Relaxed structures: amorphous Ge44Sb20S36

A learned potential made each cell by melting and quenching, and DFT then relaxed it at 0 K.

A cell of the glass, with its volume free (44 Ge, 36 S and 20 Sb atoms), relaxed in r2SCAN+rVV10:
100
Lattice="13.6559 0 0 0 13.6559 0 0 0 13.6559" pbc="T T T"
Ge 10.493 0.595 0.197
Ge 1.457 0.912 0.178
Sb 13.219 7.325 0.15
Sb 5.779 9.485 0.564
Ge 10.201 10.226 0.805
Ge 3.583 8.012 0.958
S 13.006 1.573 1.092
S 5.324 13.327 1.145
Ge 5.951 4.489 1.286
Sb 12.449 11.795 1.362
S 2.165 4.418 1.622
Ge 9.317 7.785 1.715
Ge 3.734 1.37 1.929
Ge 3.928 5.8 1.942
Ge 13.425 9.357 1.879
Sb 12.044 3.704 1.998
S 8.642 11.433 2.039
Ge 0.316 5.617 2.142
S 8.062 1.63 2.343
Ge 4.914 11.41 2.333
S 2.644 11.451 2.275
Ge 2.142 9.264 2.492
S 7.192 7.318 2.76
S 10.763 6.697 3.158
Ge 6.859 3.308 3.26
Ge 10.069 1.702 3.465
Ge 12.192 8.361 3.763
Sb 11.713 12.87 3.935
Ge 8.846 10.66 4.117
Sb 0.828 0.088 4.18
S 4.11 6.29 4.157
S 4.065 0.725 4.275
S 8.226 4.509 4.578
Ge 7.646 8.554 4.58
Sb 0.226 6.549 4.709
Ge 5.411 11.69 4.839
Ge 5.133 2.63 4.914
Sb 2.497 8.275 4.942
S 13.047 3.197 5.074
S 5.488 9.252 5.068
S 7.613 12.201 5.236
Sb 11.26 10.347 5.341
Ge 8.937 2.574 5.602
Ge 3.379 4.426 5.602
Sb 1.537 11.436 5.662
Ge 0.24 1.528 6.345
Ge 11.815 4.687 6.419
S 8.419 7.582 6.414
Ge 3.845 12.365 6.812
Sb 6.705 1.578 6.854
S 5.231 5.267 7.034
S 10.325 3.074 7.318
Ge 5.362 9.145 7.387
Sb 11.932 0.131 7.487
Ge 9.123 9.538 7.638
Ge 13.049 8.301 7.893
S 3.552 10.256 7.949
Sb 1.963 2.828 7.978
S 1.088 6.443 8.085
S 6.969 10.372 8.232
Sb 0.107 11.664 8.162
Ge 6.308 3.72 8.428
S 11.146 6.998 8.403
Ge 13.496 4.454 8.494
Ge 4.865 6.991 8.466
S 7.943 5.065 9.26
S 8.685 1.247 9.546
Ge 2.661 7.136 9.64
Sb 12.229 1.372 10.009
Ge 6.786 6.875 9.994
Ge 8.474 8.703 9.997
Sb 2.087 12.763 9.954
S 4.89 3.444 10.149
Ge 1.214 1.531 10.15
Ge 10.024 3.091 10.181
S 13.073 8.86 10.261
Ge 11.817 6.899 10.533
S 5.77 13.251 10.532
S 10.762 11.61 10.713
Sb 1.873 9.421 10.863
Ge 7.396 0.904 11.32
Sb 13.23 4.823 11.371
S 2.653 5.819 11.462
S 7.562 10.104 11.503
S 10.03 7.689 11.75
Ge 6.372 3.123 11.866
Ge 11.86 13.222 11.893
S 1.831 2.433 12.11
S 5.944 6.801 12.093
Ge 9.287 11.242 12.347
S 4.266 10.499 12.437
Sb 4.178 12.948 12.391
Sb 0.641 12.258 12.486
S 9.777 2.61 12.662
Ge 2.012 7.581 12.783
Ge 7.278 5.2 12.934
S 8.327 13.277 12.972
Ge 11.195 4.318 13.16
Ge 9.505 6.141 13.412
S 4.923 2.896 13.629

A cell of the glass, with its volume free (44 Ge, 36 S and 20 Sb atoms), relaxed in r2SCAN+rVV10:
100
Lattice="13.6768 0 0 0 13.6768 0 0 0 13.6768" pbc="T T T"
S 9.406 0.365 0.178
Ge 0.717 8.9 0.205
S 8.824 8.412 0.348
Ge 5.036 10.232 0.267
Sb 10.867 7.002 0.925
Sb 1.494 5.986 0.997
Ge 6.893 11.671 0.974
Ge 1.881 1.875 1.086
Ge 8.849 2.349 1.176
Ge 3.658 7.527 1.536
S 13.334 1.628 1.566
Ge 0.085 13.092 1.632
Ge 8.74 10.261 1.683
S 3.423 9.805 1.797
Ge 11.126 10.891 1.803
S 2.413 13.526 2.217
Sb 6.373 2.506 2.319
Sb 3.003 3.894 2.444
Ge 6.599 5.218 2.452
S 0.356 8.921 2.52
Ge 11.861 8.75 2.656
S 5.886 12.509 2.821
Sb 9.104 5.854 3.044
S 12.479 4.932 3.187
S 12.291 12.312 3.157
Sb 10.289 1.557 3.267
Ge 4.832 6.633 3.558
Ge 7.928 9.653 3.87
Ge 10.615 3.996 4.153
S 2.204 11.224 4.48
Ge 1.521 3.514 4.643
Ge 5.745 8.75 4.627
Ge 7.194 12.938 4.625
Ge 2.237 13.445 4.61
Sb 7.83 1.838 4.785
Ge 9.306 7.857 4.757
S 11.455 8.509 4.846
Sb 0.066 1.293 5.03
S 8.791 11.412 4.995
Ge 13.624 5.371 5.138
S 1.536 7.076 5.064
Ge 4.063 10.438 5.526
S 3.99 0.555 5.747
Ge 3.618 6.226 5.789
S 6.533 4.786 5.894
Ge 5.331 12.445 6.184
S 3.089 4.019 6.319
Ge 0.834 9.142 6.368
Ge 10.443 3.887 6.625
S 6.408 8.431 6.816
S 10.285 0.003 6.855
Ge 8.479 7.455 7.01
Ge 5.326 3.166 7.115
Sb 11.92 5.998 7.174
Ge 8.287 4.998 7.294
S 3.022 9.459 7.317
Ge 11.356 11.637 7.27
S 0.014 12.356 7.485
Ge 11.23 1.786 7.829
Sb 0.243 1.215 7.936
Sb 0.221 4.332 8.329
S 9.688 8.724 8.342
S 0.071 8.299 8.388
Sb 4.115 7.096 8.469
Ge 5.401 12.428 8.653
Ge 1.388 6.627 9.125
S 6.776 0.422 9.238
S 5.072 4.496 9.151
S 3.27 12.667 9.4
Ge 7.33 4.793 9.553
S 5.763 10.409 9.636
S 11.47 11.24 9.726
Ge 0.164 11.513 9.737
S 10.547 5.558 9.825
S 7.371 6.89 10.314
Sb 10.377 1.504 10.359
Ge 9.646 7.72 10.489
Ge 12.566 4.807 10.555
Ge 3.845 10.886 10.675
Ge 8.198 2.986 11.063
S 2.411 9.234 11.053
Sb 13.622 0.361 11.193
S 0.338 6.469 11.199
S 1.918 3.601 11.312
Ge 3.883 7.368 11.252
Sb 6.11 1.336 11.44
S 8.523 11.678 11.435
Ge 10.669 12.526 11.526
Sb 2.541 1.359 12.111
Sb 12.01 2.854 12.284
Ge 2.902 5.322 12.475
S 4.282 11.916 12.6
Ge 7.589 13.179 12.816
S 12.262 8.676 12.871
Sb 9.47 4.25 13.044
Ge 11.841 10.916 13.126
Sb 0.691 11.743 13.122
S 4.794 4.172 13.174
Ge 5.141 7.87 13.264
Sb 6.74 5.757 13.477

A cell of the glass, with its volume free (44 Ge, 36 S and 20 Sb atoms), relaxed in r2SCAN+rVV10:
100
Lattice="13.6342 0 0 0 13.6342 0 0 0 13.6342" pbc="T T T"
Ge 5.399 1.808 0.107
Ge 3.03 2.73 0.24
Ge 9.027 2.843 0.431
Ge 0.282 9.3 0.483
Ge 11.754 10.501 0.472
S 2.994 6.377 0.943
S 11.067 3.258 1.327
S 5.921 8.625 1.37
Sb 11.572 13.09 1.352
Ge 11.03 5.927 1.479
Ge 1.708 4.443 1.683
Sb 5.281 6.15 1.68
Sb 10.166 8.738 1.666
Ge 8.969 12.606 1.87
Sb 6.974 2.946 2.147
S 2.599 10.35 2.47
S 3.174 0.055 2.594
Ge 1.224 8.417 2.864
Ge 8.546 10.446 2.922
Ge 1.206 12.325 2.942
Sb 8.753 5.57 3.103
Ge 5.155 11.8 3.1
S 12.738 6.019 3.168
Ge 7.849 0.686 3.304
S 3.987 3.347 3.448
Ge 6.41 9.418 3.526
S 13.062 9.628 4.024
S 5.022 6.561 4.107
Ge 3.025 1.52 4.269
S 0.718 1.656 4.319
Sb 11.848 3.928 4.381
S 6.206 13.347 4.544
Ge 3.439 10.754 4.747
Ge 7.221 7.278 4.803
Ge 11.809 7.684 4.789
S 10.64 12.773 4.998
Sb 9.588 1.408 5.201
S 9.913 5.179 5.239
Ge 8.942 11.163 5.239
S 1.64 12.133 5.31
Ge 4.44 4.578 5.442
S 2.606 8.816 5.544
S 6.672 3.795 5.668
Ge 0.583 10.002 6.156
S 9.997 9.481 6.284
Ge 0.389 2.102 6.482
S 13.086 4.142 6.502
Sb 3.929 0.79 6.69
Ge 12.272 12.307 6.817
S 13.215 7.443 6.914
S 5.853 8.755 6.968
Ge 6.176 2.285 7.234
Ge 7.449 11.996 7.204
Ge 8.164 0.761 7.373
Sb 4.84 10.989 7.358
Ge 1.684 6.153 7.479
S 12.537 0.882 7.6
S 2.297 2.43 7.6
Ge 11.4 6.282 7.856
S 9.692 3.644 8.095
Ge 9.269 10.405 8.265
S 7.975 6.888 8.459
S 4.619 5.372 8.638
S 10.794 12.071 8.656
S 2.66 8.029 8.886
Ge 9.889 1.524 9.135
Sb 5.335 7.684 9.118
Ge 9.963 8.063 9.127
Ge 6.071 3.768 9.277
Ge 8.28 4.827 9.31
S 0.956 4.949 9.416
Sb 12.728 9.858 9.919
Ge 3.622 10.901 9.937
Ge 12.673 5.898 10.042
Ge 7.474 12.701 9.972
S 4.143 0.966 10.127
Sb 1.108 11.905 10.332
S 7.928 1.47 10.616
Ge 5.085 12.651 10.854
Ge 1.777 1.766 10.986
S 11.49 4.16 11.145
Sb 2.588 7.062 11.213
Ge 5.18 2.653 11.342
Ge 9.552 5.326 11.346
S 10.028 7.542 11.46
S 3.158 3.713 11.721
Sb 8.412 10.689 11.736
Sb 13.551 7.864 11.799
Ge 11.116 11.035 11.803
Sb 11.563 0.054 12.075
Sb 4.068 9.394 12.127
Ge 9.053 0.879 12.517
Ge 12.701 3.028 13.084
Sb 1.947 11.147 13.05
S 1.69 1.012 13.18
S 8.331 4.838 13.153
S 0.291 4.899 13.447
Sb 8.02 8.245 13.39
Ge 7.754 12.634 13.426
Sb 5.11 12.779 13.57

A cell of the glass, with its volume free (44 Ge, 36 S and 20 Sb atoms), relaxed in r2SCAN+rVV10:
100
Lattice="13.575 0 0 0 13.575 0 0 0 13.575" pbc="T T T"
Ge 13.152 7.059 0.039
Ge 0.698 1.849 0.108
Ge 2.054 11.156 0.112
S 4.325 0.882 0.253
S 12.395 2.88 1.011
Sb 10.18 12.991 1.064
Ge 3.519 6.013 1.435
Ge 7.574 8.477 1.467
Ge 5.222 9.703 1.457
Ge 3.02 13.104 1.533
Ge 1.066 5.857 1.601
S 12.366 10.372 1.566
S 7.177 6.284 1.911
Sb 11.474 8.123 1.862
Sb 7.646 11.998 2.134
Sb 9.472 1.944 2.159
Sb 6.691 1.119 2.44
Ge 0.305 3.639 2.542
Ge 1.612 1.397 2.722
S 4.148 4.247 2.686
S 4.123 7.88 2.686
S 13.202 0.235 3.019
Sb 4.498 11.65 3.234
Sb 1.987 10.188 3.295
S 10.667 5.349 3.42
S 0.668 7.178 3.448
Ge 8.375 8.643 3.827
Sb 6.153 7.021 4.063
Ge 0.446 12.186 4.307
Ge 12.187 3.972 4.398
Ge 8.134 10.98 4.623
Ge 9.675 0.931 4.744
S 7.199 3.972 4.684
Ge 9.804 6.836 4.938
Ge 3.948 4.867 4.954
Ge 1.904 1.896 5.226
Ge 1.664 6.172 5.171
Sb 7.148 1.573 5.253
Sb 11.981 10.862 5.482
S 2.11 13.161 5.535
S 3.99 2.683 5.645
S 4.933 8.911 5.917
Ge 2.759 9.715 5.864
Ge 9.748 12.343 5.933
Ge 11.118 2.388 6.004
S 13.392 4.933 6.154
Ge 8.45 5.107 6.167
Ge 11.671 7.898 6.297
Ge 6.345 10.663 6.317
S 5.059 12.5 6.432
S 1.804 7.798 6.719
S 7.006 6.493 7.228
S 12.547 1.15 7.254
Ge 4.885 5.629 7.391
Ge 0.887 2.392 7.514
S 13.272 11.006 7.535
Ge 3.055 11.808 7.509
Ge 10.025 3.842 7.632
S 10.259 9.222 7.647
Ge 11.643 5.759 7.687
Ge 8.638 12.646 8.233
Sb 6.595 0.793 8.43
S 2.194 0.791 8.687
S 5.017 3.738 8.661
Sb 7.337 10.284 8.823
Sb 1.82 4.531 9.021
Sb 4.425 7.683 9.121
Ge 11.813 10.074 9.132
S 5.055 11.079 9.574
Ge 13.075 5.803 9.719
S 13.364 8.106 9.735
S 8.968 6.948 9.993
Sb 0.491 13.194 10.004
Sb 10.474 2.612 10.089
Sb 10.452 13.266 10.104
Ge 7.845 2.345 10.224
Ge 6.731 6.739 10.278
Ge 6.367 4.306 10.402
Ge 5.733 13.003 10.572
S 3.127 6.557 10.964
Ge 2.254 2.747 11.06
S 0.066 1.776 11.197
S 2.363 12.365 11.536
Ge 3.744 0.637 11.691
Ge 9.754 6.394 12.048
Sb 0.744 8.842 11.974
S 7.089 11.826 11.998
Sb 12.119 5.141 12.1
S 10.07 10.096 12.225
S 5.136 3.89 12.254
Ge 8.832 13.211 12.298
S 7.613 1.61 12.423
S 6.281 7.422 12.401
Ge 4.561 6.017 12.691
Sb 12.38 10.896 12.731
Ge 9.681 2.884 12.919
S 8.451 4.798 12.928
S 1.806 3.822 13.03
S 3.91 9.83 13.201
Ge 9.591 8.344 13.558

A cell of the glass, with its volume free (44 Ge, 36 S and 20 Sb atoms), relaxed in r2SCAN+rVV10:
100
Lattice="13.6567 0 0 0 13.6567 0 0 0 13.6567" pbc="T T T"
Sb 7.327 1.744 0.398
Sb 7.684 4.645 0.448
Sb 11.026 6.246 0.46
Ge 11.969 12.441 0.528
Ge 0.967 8.308 0.862
Sb 5.004 9.848 1.07
Sb 7.307 8.078 1.151
Ge 8.954 10.162 1.4
Ge 0.172 3.723 1.531
Ge 13.463 6.167 1.467
Ge 11.142 0.917 1.589
Ge 2.526 2.9 1.699
Ge 3.569 5.104 1.961
Ge 1.92 12.425 2.235
Sb 4.456 13.332 2.223
S 10.916 9.226 2.284
Ge 9.535 4.445 2.539
Ge 5.966 4.955 2.47
Ge 12.509 11.022 2.497
Ge 11.727 3.066 2.709
S 3.017 7.021 3.094
Sb 1.242 9.924 3.065
Ge 5.549 11.18 3.329
Ge 8.072 11.507 3.355
Sb 9.256 0.429 3.461
S 13.056 6.433 3.7
S 0.998 0.212 3.776
S 5.905 3.127 3.797
Sb 6.753 7.164 3.865
Sb 3.083 1.51 3.958
Ge 8.133 2.878 3.997
S 11.752 12.265 4.218
Ge 10.288 8.706 4.463
Ge 1.459 6.41 4.573
Sb 9.328 6.144 4.667
S 12.133 2.989 4.926
S 2.066 4.307 5.118
S 4.487 10.273 5.051
S 8.857 10.353 5.134
Ge 10.502 1.603 5.638
S 12.179 8.961 5.627
Ge 12.229 11.194 6.134
Ge 6.143 9.095 6.227
S 1.643 7.844 6.251
Sb 7.099 0.301 6.522
S 0.754 11.39 6.597
Sb 8.401 2.868 6.661
S 3.459 13.356 6.729
S 11.676 0.511 7.197
Ge 13.553 1.856 7.447
S 5.045 7.379 7.422
Sb 1.767 3.961 7.489
Ge 1.342 13.4 7.511
S 8.905 7.8 7.701
Ge 0.998 6.559 7.963
Ge 10.797 11.252 8.15
Sb 4.816 1.217 8.15
S 11.165 5.063 8.324
Sb 6.312 10.993 8.369
S 3.301 10.431 8.521
Sb 8.59 12.705 8.676
Ge 10.567 8.82 8.784
Ge 8.691 5.772 8.861
Ge 12.375 6.975 8.884
Ge 3.976 8.408 9.061
Ge 9.53 1.732 9.567
S 13.273 2.308 9.743
S 2.236 7.179 9.748
S 1.528 13.061 9.746
Ge 1.323 10.618 9.843
S 11.942 11.708 10.03
Ge 11.248 3.512 10.074
Ge 5.599 13.057 10.104
S 7.606 2.917 10.195
Ge 7.14 9.318 10.301
Ge 4.378 4.568 10.536
Ge 12.964 0.025 10.912
S 13.074 6.429 10.945
S 5.078 8.608 11.001
S 9.03 6.393 11.073
Ge 9.719 8.593 11.075
S 4.466 2.337 11.384
Ge 6.558 1.399 11.48
S 10.169 0.605 11.585
S 7.403 11.229 11.759
S 2.246 4.562 11.863
S 4.304 12.716 12.068
Ge 11.857 7.864 12.178
S 5.464 5.634 12.379
Sb 2.408 11.006 12.438
Ge 11.299 4.034 12.59
Sb 9.753 11.012 12.563
Ge 2.411 2.306 12.754
S 2.664 7.934 13.059
S 13.236 9.444 13.078
S 13.217 2.89 13.163
Ge 3.464 5.853 13.312
Ge 9.907 2.018 13.36
Ge 6.128 12.113 13.572
Sb 0.827 13.172 13.577

A cell of the glass, with its volume free (44 Ge, 36 S and 20 Sb atoms), relaxed in r2SCAN+rVV10:
100
Lattice="13.7307 0 0 0 13.7307 0 0 0 13.7307" pbc="T T T"
S 5.816 6.738 0.027
Sb 5.449 1.284 0.109
Ge 0.262 11.912 0.297
Sb 2.08 6.358 0.516
Ge 7.136 3.182 0.804
Ge 9.579 3.052 0.892
Ge 0.063 0.55 1.085
S 2.961 9.429 1.091
Ge 12.914 8.235 1.255
Sb 10.694 9.826 1.649
S 6.297 10.245 1.813
S 9.994 5.056 1.904
Sb 13.392 5.622 1.864
Ge 0.934 10.024 1.906
Ge 4.213 11.339 1.871
Sb 11.367 1.369 2.044
Ge 5.643 6.382 2.284
S 4.938 0.739 2.542
S 1.461 0.568 2.831
S 8.858 12.361 2.78
Ge 6.625 4.204 2.938
Ge 3.269 6.074 2.856
Ge 6.183 8.553 3.288
S 12.278 12.017 3.395
Sb 2.347 3.669 3.456
S 8.443 8.251 3.535
S 12.435 2.895 3.592
Ge 8.896 4.539 3.896
Ge 6.772 12.589 3.871
Ge 10.479 13.358 3.88
Sb 4.961 2.55 4.187
S 2.635 7.741 4.239
Ge 1.457 10.661 4.347
S 3.72 11.14 4.274
Ge 0.443 12.912 4.294
S 13.441 6.138 4.948
Ge 10.755 3.278 5.065
Ge 8.441 6.649 5.093
S 7.583 0.7 5.262
Ge 4.855 9.217 5.347
S 7.067 10.603 5.487
S 11.436 8.882 5.686
Ge 10.588 11.047 5.814
S 6.385 6.397 5.869
Ge 1.913 3.786 6.155
Ge 1.395 7.257 6.195
Sb 10.501 0.873 6.291
Ge 12.237 4.845 6.31
Ge 13.15 0.067 6.354
S 4.278 0.343 6.705
Ge 10.011 7.55 6.763
Ge 0.619 10.04 6.766
S 12.541 11.692 7.079
Ge 6.519 0.329 7.203
S 13.659 3.351 7.229
S 2.662 5.588 7.23
Ge 7.072 11.595 7.435
Ge 3.203 2.192 7.547
S 5.172 3.544 7.576
S 1.121 0.261 7.849
S 11.252 6.042 7.93
Sb 2.448 11.829 7.924
S 8.379 3.776 7.97
Ge 6.643 5.486 8.138
S 9.269 11.255 8.087
Ge 6.798 2.338 8.646
Ge 9.28 9.043 8.642
S 4.165 9.025 8.676
Ge 6.006 10.167 9.13
S 11.234 8.934 9.678
Sb 0.661 10.575 9.816
Ge 2.482 2.47 9.9
S 7.502 8.662 9.957
S 12.471 0.436 10.212
S 8.839 0.138 10.309
S 5.631 11.84 10.585
S 4.093 1.177 10.772
Sb 2.784 8.848 10.812
Sb 2.598 5 10.879
Sb 13.424 5.718 10.963
Ge 0.737 1.142 11.138
Ge 6.217 2.189 11.085
S 5.673 4.442 11.091
Sb 9.179 5.649 11.378
Ge 10.624 0.7 11.478
Ge 7.956 12.147 11.838
Sb 1.729 12.346 11.817
Ge 11.112 9.351 11.888
Sb 10.615 3.326 12.232
Sb 13.556 8.263 12.373
Sb 4.185 10.86 12.485
Ge 6.98 5.011 12.86
Ge 12.919 4.36 13.2
Ge 0.652 2.384 13.265
Sb 8.891 8.846 13.341
Ge 11.702 11.305 13.35
S 10.393 13.198 13.389
Sb 2.957 3.691 13.472
Ge 10.521 6.709 13.497
S 6.881 13.03 13.672
